Relaxed surfaces of Zr2CO (Fd-3m)

Miller indices refer to the conventional cell with roughly a = 9.3 Å. A slab's termination, or an adsorbate's site, needn't be the most stable one. Unless it was free, the lattice is the bulk crystal's, which may come from another functional.

A (311) slab (16 C, 16 O and 32 Zr atoms), relaxed in r2SCAN with the first 25 atoms held:
64
Lattice="6.5915 0 0 -3.2957 10.9308 0 0 0 26.8877" pbc="T T F"
Zr 4.944 4.58 11.639
Zr -0.09 9.964 11.601
Zr 3.386 9.964 11.601
Zr 1.648 4.526 11.754
C 1.648 0.497 12.361
O 4.944 0.497 12.361
C 0 5.962 12.361
C 3.296 5.962 12.361
Zr -1.648 7.399 12.968
Zr 0.09 1.96 13.121
Zr 3.206 1.96 13.121
Zr 1.648 7.345 13.083
C 1.648 3.478 13.766
O 4.944 3.478 13.766
O 0 8.943 13.766
O 3.296 8.943 13.766
Zr 0.09 4.996 14.412
Zr 3.206 4.996 14.412
Zr -1.648 10.542 14.45
Zr 1.648 10.488 14.565
C 0 0.994 15.172
C 3.296 0.994 15.172
O -1.648 6.459 15.172
C 1.648 6.459 15.172
Zr 1.648 2.43 15.779
Zr -0.043 1.085 7.621
Zr 3.339 1.085 7.621
C 4.944 2.564 8.127
O 1.648 2.557 8.198
Zr -1.648 9.486 8.906
Zr 1.648 9.569 8.886
Zr -0.11 3.934 8.99
Zr 3.405 3.934 8.99
C -1.648 5.475 9.452
O 1.648 5.385 9.569
C -3.289 10.922 9.555
C -0.007 10.922 9.555
Zr 4.944 1.443 10.21
Zr 1.648 1.394 10.279
Zr -0.058 6.865 10.251
Zr 3.354 6.865 10.251
C -1.648 8.433 10.928
O -0.001 2.991 10.961
O 3.297 2.991 10.961
O 1.648 8.526 11.064
Zr 0.104 7.921 15.841
Zr 3.191 7.921 15.841
Zr 4.944 2.444 16
O -0.063 4.053 16.478
O 3.359 4.053 16.478
O -1.648 9.34 16.553
C 1.648 9.474 16.588
Zr -1.648 5.591 17.175
Zr 1.648 5.551 17.169
Zr 3.364 0.153 17.448
Zr 6.523 0.153 17.448
O 1.648 1.307 17.675
C 4.944 1.451 17.812
C -0.029 6.881 17.948
C 3.324 6.881 17.948
Zr -1.648 8.406 18.491
Zr 1.648 8.455 18.509
O -0.056 9.656 19.047
O 3.352 9.656 19.047
